Relaxed surfaces of SiTi2Te2 (R-3m)

Miller indices refer to the conventional cell with roughly a = 3.7 Å, c = 28.3 Å. A slab's termination, or an adsorbate's site, needn't be the most stable one. Unless it was free, the lattice is the bulk crystal's, which may come from another functional.

A (0001) slab (2 Si, 4 Te and 4 Ti atoms), relaxed in r2SCAN+rVV10:
10
Lattice="3.6819 0 0 -1.8409 3.1886 0 0 0 30.6033" pbc="T T F"
Te 0 0 7.333
Ti 1.841 1.063 9.086
Si 0 2.126 10.525
Ti 0 0 11.955
Te 1.841 1.063 13.701
Te 0 2.126 16.902
Ti 0 0 18.648
Si 1.841 1.063 20.079
Ti 0 2.126 21.517
Te 0 0 23.27
